Relaxed structures: RaSrHfSnO6

In RaSrHfSnO6, one Ra atom in 4 was replaced by K, Y or Ba. All runs used one cell of 40 atoms, in which the atoms and the lattice relaxed.

K substituting for Ra in RaSrHfSnO6 (F-43m), 1 in 4, relaxed in r2SCAN (VASP):
{"group": "P-43m", "cell": {"a": 8.264}, "sites": [["Hf", "4e", 0.2471, 0.2471, 0.7529], ["K", "1a", 0, 0, 0], ["O", "12i", 0.0003, 0.2514, 0.2514], ["O", "12i", 0.2498, 0.2498, 0.5002], ["Ra", "3c", 0, 0.5, 0.5], ["Sn", "4e", 0.2488, 0.2488, 0.2488], ["Sr", "1b", 0.5, 0.5, 0.5], ["Sr", "3d", 0, 0, 0.5]]}

K substituting for Ra in RaSrHfSnO6 (F-43m), 1 in 4, relaxed in PBEsol (VASP):
{"group": "P-43m", "cell": {"a": 8.244}, "sites": [["Hf", "4e", 0.2476, 0.2476, 0.7524], ["K", "1a", 0, 0, 0], ["O", "12i", 0.0001, 0.2519, 0.7481], ["O", "12i", 0.2502, 0.2502, 0.5003], ["Ra", "3c", 0, 0.5, 0.5], ["Sn", "4e", 0.2488, 0.2488, 0.2488], ["Sr", "1b", 0.5, 0.5, 0.5], ["Sr", "3d", 0, 0, 0.5]]}

Y substituting for Ra in RaSrHfSnO6 (F-43m), 1 in 4, relaxed in r2SCAN (VASP):
{"group": "P-43m", "cell": {"a": 8.271}, "sites": [["Hf", "4e", 0.247, 0.247, 0.753], ["O", "12i", 0.0001, 0.2387, 0.2387], ["O", "12i", 0.246, 0.246, 0.5024], ["Ra", "3c", 0, 0.5, 0.5], ["Sn", "4e", 0.2492, 0.2492, 0.2492], ["Sr", "1b", 0.5, 0.5, 0.5], ["Sr", "3d", 0, 0, 0.5], ["Y", "1a", 0, 0, 0]]}

Ba substituting for Ra in RaSrHfSnO6 (F-43m), 1 in 4, relaxed in r2SCAN (VASP):
{"group": "P-43m", "cell": {"a": 8.27}, "sites": [["Ba", "1a", 0, 0, 0], ["Hf", "4e", 0.2493, 0.2493, 0.7507], ["O", "12i", 0, 0.2484, 0.7516], ["O", "12i", 0.2495, 0.2495, 0.5], ["Ra", "3c", 0, 0.5, 0.5], ["Sn", "4e", 0.2496, 0.2496, 0.2496], ["Sr", "1b", 0.5, 0.5, 0.5], ["Sr", "3d", 0, 0, 0.5]]}

Ba substituting for Ra in RaSrHfSnO6 (F-43m), 1 in 4, relaxed in PBEsol (VASP):
{"group": "P-43m", "cell": {"a": 8.248}, "sites": [["Ba", "1a", 0, 0, 0], ["Hf", "4e", 0.2493, 0.2493, 0.7507], ["O", "12i", 0.0001, 0.2485, 0.7515], ["O", "12i", 0.2494, 0.2494, 0.5005], ["Ra", "3c", 0, 0.5, 0.5], ["Sn", "4e", 0.2498, 0.2498, 0.2498], ["Sr", "1b", 0.5, 0.5, 0.5], ["Sr", "3d", 0, 0, 0.5]]}
